Relaxed crystal structures

RbCd2P3 (Imm2), relaxed in r2SCAN:
{"group": "Imm2", "cell": {"a": 4.736, "b": 13.019, "c": 4.871}, "sites": [["Rb", "2b", 0, 0.5, 0.136], ["Cd", "4d", 0, 0.2468, 0.4428], ["P", "4d", 0, 0.1499, -0.0485], ["P", "2a", 0, 0, 0.1645]]}

Cu2Zn2Ga3P5 (I-4m2), relaxed in r2SCAN:
{"group": "I-4m2", "cell": {"a": 3.899, "c": 28}, "sites": [["Ga", "2a", 0, 0, 0], ["Ga", "4e", 0, 0, 0.2023], ["Cu", "4e", 0, 0, 0.1021], ["Zn", "4e", 0, 0, 0.3993], ["P", "4f", 0, 0.5, 0.0501], ["P", "4f", 0, 0.5, 0.848], ["P", "2c", 0, 0.5, 0.25]]}

RbZn2P3 (Imm2), relaxed in r2SCAN:
{"group": "Imm2", "cell": {"a": 4.102, "b": 10.812, "c": 6.217}, "sites": [["Rb", "2b", 0, 0.5, 0.145], ["Zn", "4d", 0, 0.2644, 0.6295], ["P", "4d", 0, 0.18, -0.0188], ["P", "2a", 0, 0, 0.1623]]}
